Relaxed structures: I41/amd Mo2N(001) on F-43m AlP(110)

6 cells of Mo2N(001) on 5 of AlP(110), with [120] along [1-11]; the film is strained by +1.5% and −4.3% in the plane and +3.3% along its normal. The learned potential PET-MAD placed the film on the substrate, for up to three pairs of terminations. DFT then relaxed up to 6 Å on each side of the interface, with the rest of the substrate held and the rest of the film rigid, and the same atoms of each slab alone.

The interface (50 Al, 72 Mo, 36 N and 50 P atoms), relaxed in r2SCAN+rVV10:
208
Lattice="-7.7267 5.4636 0 -3.8633 -10.9272 0 0 0 43.2" pbc="T T F"
P -3.868 -9.705 6.549
P -7.732 -4.241 6.549
P -3.868 -4.241 6.549
P -7.732 1.223 6.549
P -3.868 1.223 6.549
Al -5.799 -8.601 7.157
Al -9.663 -3.137 7.157
Al -5.799 -3.137 7.157
Al -1.936 -3.137 7.157
Al -5.799 2.326 7.157
Al -3.864 -10.924 8.571
Al -7.728 -5.461 8.571
Al -3.864 -5.461 8.571
Al -7.728 0.003 8.571
Al -3.864 0.003 8.571
P -5.797 -6.829 8.666
P -9.66 -1.365 8.666
P -5.797 -1.365 8.666
P -1.934 -1.365 8.666
P -5.797 4.099 8.666
P -3.863 -9.585 10.564
Al -5.794 -8.21 10.603
P -7.727 -4.122 10.564
P -3.863 -4.122 10.564
Al -9.657 -2.747 10.603
Al -5.794 -2.747 10.603
Al -1.93 -2.747 10.603
P -7.727 1.342 10.564
P -3.863 1.342 10.564
Al -5.794 2.717 10.603
P -5.795 -6.83 12.511
Al -7.727 -5.464 12.511
Al -3.863 -5.464 12.511
P -9.658 -1.366 12.511
P -5.795 -1.366 12.511
P -1.932 -1.366 12.511
Al -7.727 0 12.511
Al -3.863 0 12.511
Al 0 0 12.511
P -5.795 4.098 12.511
P -3.863 -9.561 14.443
Al -5.795 -8.195 14.443
P -7.727 -4.098 14.443
P -3.863 -4.098 14.443
Al -9.658 -2.732 14.443
Al -5.795 -2.732 14.443
Al -1.932 -2.732 14.443
P -7.727 1.366 14.443
P -3.863 1.366 14.443
Al -5.795 2.732 14.443
P -5.795 -6.83 16.374
Al -7.727 -5.464 16.374
Al -3.863 -5.464 16.374
P -9.658 -1.366 16.374
P -5.795 -1.366 16.374
P -1.932 -1.366 16.374
Al -7.727 0 16.374
Al -3.863 0 16.374
Al 0 0 16.374
P -5.795 4.098 16.374
P -3.863 -9.561 18.306
Al -5.795 -8.195 18.306
P -7.727 -4.098 18.306
P -3.863 -4.098 18.306
Al -9.658 -2.732 18.306
Al -5.795 -2.732 18.306
Al -1.932 -2.732 18.306
P -7.727 1.366 18.306
P -3.863 1.366 18.306
Al -5.795 2.732 18.306
P -9.671 -6.806 20.233
Al -7.721 -5.476 20.233
P -9.674 -1.324 20.161
Al -7.718 -0.042 20.186
Al -3.84 -0.029 20.232
Al -3.896 -10.902 20.256
P -5.794 -6.829 20.292
Al -3.878 -5.434 20.264
P -5.782 -1.404 20.276
P -1.923 -1.391 20.261
Al -9.631 -2.736 22.009
P -3.895 -9.43 22.129
P -7.741 1.335 22.059
Al -5.819 2.618 22.05
P -7.746 -4.131 22.167
Al -5.795 -2.76 22.237
Al -1.91 -2.736 22.225
P -3.822 1.362 22.153
P -3.851 -4.114 22.25
Al -5.862 -8.056 22.352
P -9.377 -1.445 23.901
Al -7.599 0.086 24.037
Al -11.389 -5.19 24.123
P -1.637 -1.228 24.077
Al -3.687 0.055 24.087
P -5.843 3.629 24.124
Al -3.289 -5.326 24.234
Al -8.629 -5.099 24.151
P -5.628 -1.395 24.182
P -6.156 -7.067 24.6
N -3.64 0.902 25.854
Mo -7.538 3.728 26.044
N -5.487 -4.397 26.147
N -3.642 -8.162 26.193
Mo -5.64 -8.93 26.267
N -7.564 -0.888 26.345
Mo -5.622 0.038 26.329
Mo -4.563 2.898 26.27
Mo -4.591 -6.332 26.394
Mo -7.275 -5.429 26.354
Mo -3.57 -3.648 26.392
N -1.648 -2.727 26.427
Mo -6.383 -2.584 26.413
Mo -9.46 -1.809 26.365
N -9.375 -6.26 26.497
Mo -10.34 -4.488 26.458
Mo -2.522 -0.893 26.452
Mo -8.377 0.99 26.48
Mo -8.382 -3.549 28.126
Mo -4.586 -1.751 28.129
Mo -0.709 0.033 28.077
Mo -3.568 1.005 28.08
Mo -6.497 1.905 28.07
Mo -6.481 -7.239 28.153
Mo -2.601 -5.423 28.155
Mo -3.551 -8.099 28.285
Mo -5.521 -4.485 28.276
N -7.424 3.717 28.269
N -5.501 -9.056 28.389
Mo -7.422 -0.838 28.391
N -5.453 0.118 28.424
Mo -9.321 -6.316 28.504
N -7.427 -5.392 28.461
N -3.598 -3.581 28.455
Mo -1.661 -2.667 28.493
N -9.348 -1.757 28.519
N -0.661 0.083 30.229
N -6.451 1.883 30.239
N -6.466 -7.225 30.257
N -2.611 -5.405 30.267
N -8.377 -3.565 30.255
N -4.518 -1.739 30.259
Mo -4.541 -6.305 30.392
Mo -10.313 -4.502 30.395
Mo -6.445 -2.656 30.392
Mo -2.583 -0.838 30.392
Mo -8.388 0.993 30.39
Mo -4.535 2.801 30.412
Mo -5.483 -9.036 30.536
Mo -5.509 0.068 30.542
Mo -7.415 3.72 30.458
Mo -7.446 -5.398 30.559
Mo -3.537 -3.56 30.552
Mo -9.333 -1.747 30.579
Mo -3.552 -8.117 32.263
Mo -9.347 -6.296 32.263
Mo -5.484 -4.475 32.263
Mo -1.621 -2.654 32.263
Mo -7.416 -0.832 32.263
Mo -3.552 0.989 32.263
Mo -6.465 -7.218 32.366
Mo -2.602 -5.397 32.366
Mo -8.397 -3.576 32.366
Mo -4.534 -1.754 32.366
Mo -0.67 0.067 32.366
Mo -6.465 1.888 32.366
N -4.541 -6.307 32.513
N -10.336 -4.486 32.513
N -6.473 -2.664 32.513
N -2.61 -0.843 32.513
N -8.405 0.978 32.513
N -4.541 2.799 32.513
N -3.573 -8.129 34.368
N -9.368 -6.308 34.368
N -5.505 -4.487 34.368
N -1.642 -2.666 34.368
N -7.437 -0.845 34.368
N -3.573 0.977 34.368
Mo -5.502 -9.04 34.5
Mo -7.434 -5.398 34.5
Mo -3.571 -3.576 34.5
Mo -9.366 -1.755 34.5
Mo -5.502 0.066 34.5
Mo -7.434 3.708 34.5
Mo -4.537 -6.31 34.635
Mo -10.332 -4.488 34.635
Mo -6.469 -2.667 34.635
Mo -2.606 -0.846 34.635
Mo -8.401 0.975 34.635
Mo -4.537 2.796 34.635
Mo -6.439 -7.202 36.335
Mo -2.576 -5.38 36.335
Mo -8.371 -3.559 36.335
Mo -4.507 -1.738 36.335
Mo -0.644 0.083 36.335
Mo -6.439 1.904 36.335
Mo -3.572 -8.139 36.389
Mo -9.367 -6.318 36.389
Mo -5.503 -4.496 36.389
Mo -1.64 -2.675 36.389
Mo -7.435 -0.854 36.389
Mo -3.572 0.967 36.389
N -5.512 -9.042 36.707
N -7.444 -5.4 36.707
N -3.581 -3.578 36.707
N -9.376 -1.757 36.707
N -5.512 0.064 36.707
N -7.444 3.706 36.707

The strained slab of I41/amd Mo2N(001) alone (72 Mo and 36 N atoms), relaxed in r2SCAN+rVV10:
108
Lattice="-7.7267 5.4636 0 -3.8633 -10.9272 0 0 0 24" pbc="T T F"
N -3.458 -8.071 6.655
N -9.253 -6.25 6.656
N -5.389 -4.429 6.655
N -1.526 -2.608 6.656
N -7.321 -0.787 6.655
N -3.458 1.035 6.655
Mo -5.389 -8.981 6.978
Mo -7.32 -5.339 6.978
Mo -3.457 -3.517 6.978
Mo -9.252 -1.696 6.978
Mo -5.389 0.125 6.978
Mo -7.32 3.768 6.978
Mo -4.42 -6.248 7.062
Mo -10.215 -4.427 7.062
Mo -6.351 -2.606 7.062
Mo -2.488 -0.785 7.062
Mo -8.283 1.036 7.062
Mo -4.42 2.858 7.062
Mo -6.353 -7.159 8.709
Mo -2.489 -5.338 8.709
Mo -8.285 -3.517 8.709
Mo -4.421 -1.695 8.709
Mo -0.558 0.126 8.709
Mo -6.353 1.947 8.709
Mo -3.462 -8.072 8.851
Mo -9.257 -6.25 8.851
Mo -5.393 -4.429 8.851
Mo -1.53 -2.608 8.851
Mo -7.325 -0.787 8.851
Mo -3.462 1.034 8.851
N -5.392 -8.983 9.014
N -7.323 -5.34 9.014
N -3.46 -3.519 9.014
N -9.255 -1.698 9.014
N -5.392 0.123 9.014
N -7.323 3.766 9.014
N -6.356 -7.162 10.855
N -2.493 -5.341 10.854
N -8.288 -3.519 10.854
N -4.425 -1.698 10.855
N -0.561 0.123 10.855
N -6.356 1.944 10.855
Mo -4.424 -6.252 11.001
Mo -10.219 -4.431 11.001
Mo -6.356 -2.61 11.001
Mo -2.493 -0.789 11.001
Mo -8.288 1.033 11.001
Mo -4.424 2.854 11.001
Mo -5.417 -8.995 11.156
Mo -7.348 -5.352 11.156
Mo -3.484 -3.531 11.156
Mo -9.28 -1.71 11.156
Mo -5.416 0.111 11.156
Mo -7.348 3.754 11.156
Mo -3.469 -8.074 12.865
Mo -9.264 -6.253 12.865
Mo -5.401 -4.431 12.865
Mo -1.538 -2.61 12.865
Mo -7.333 -0.789 12.865
Mo -3.469 1.032 12.865
Mo -6.382 -7.175 12.968
Mo -2.519 -5.354 12.968
Mo -8.314 -3.532 12.968
Mo -4.451 -1.711 12.968
Mo -0.587 0.11 12.968
Mo -6.382 1.931 12.968
N -4.458 -6.263 13.115
N -10.253 -4.442 13.115
N -6.39 -2.621 13.115
N -2.527 -0.8 13.115
N -8.322 1.021 13.115
N -4.458 2.843 13.115
N -3.49 -8.086 14.97
N -9.286 -6.265 14.97
N -5.422 -4.444 14.97
N -1.559 -2.622 14.97
N -7.354 -0.801 14.97
N -3.49 1.02 14.97
Mo -5.42 -8.996 15.102
Mo -7.351 -5.354 15.102
Mo -3.488 -3.533 15.102
Mo -9.283 -1.712 15.102
Mo -5.42 0.109 15.102
Mo -7.351 3.752 15.102
Mo -4.454 -6.266 15.237
Mo -10.25 -4.445 15.237
Mo -6.386 -2.624 15.237
Mo -2.523 -0.803 15.237
Mo -8.318 1.019 15.237
Mo -4.454 2.84 15.237
Mo -6.356 -7.158 16.937
Mo -2.493 -5.337 16.937
Mo -8.288 -3.516 16.937
Mo -4.424 -1.695 16.937
Mo -0.561 0.127 16.937
Mo -6.356 1.948 16.937
Mo -3.489 -8.095 16.991
Mo -9.284 -6.274 16.991
Mo -5.42 -4.453 16.991
Mo -1.557 -2.632 16.991
Mo -7.352 -0.811 16.991
Mo -3.489 1.011 16.991
N -5.429 -8.999 17.309
N -7.361 -5.356 17.309
N -3.498 -3.535 17.309
N -9.293 -1.714 17.309
N -5.429 0.107 17.309
N -7.361 3.75 17.309
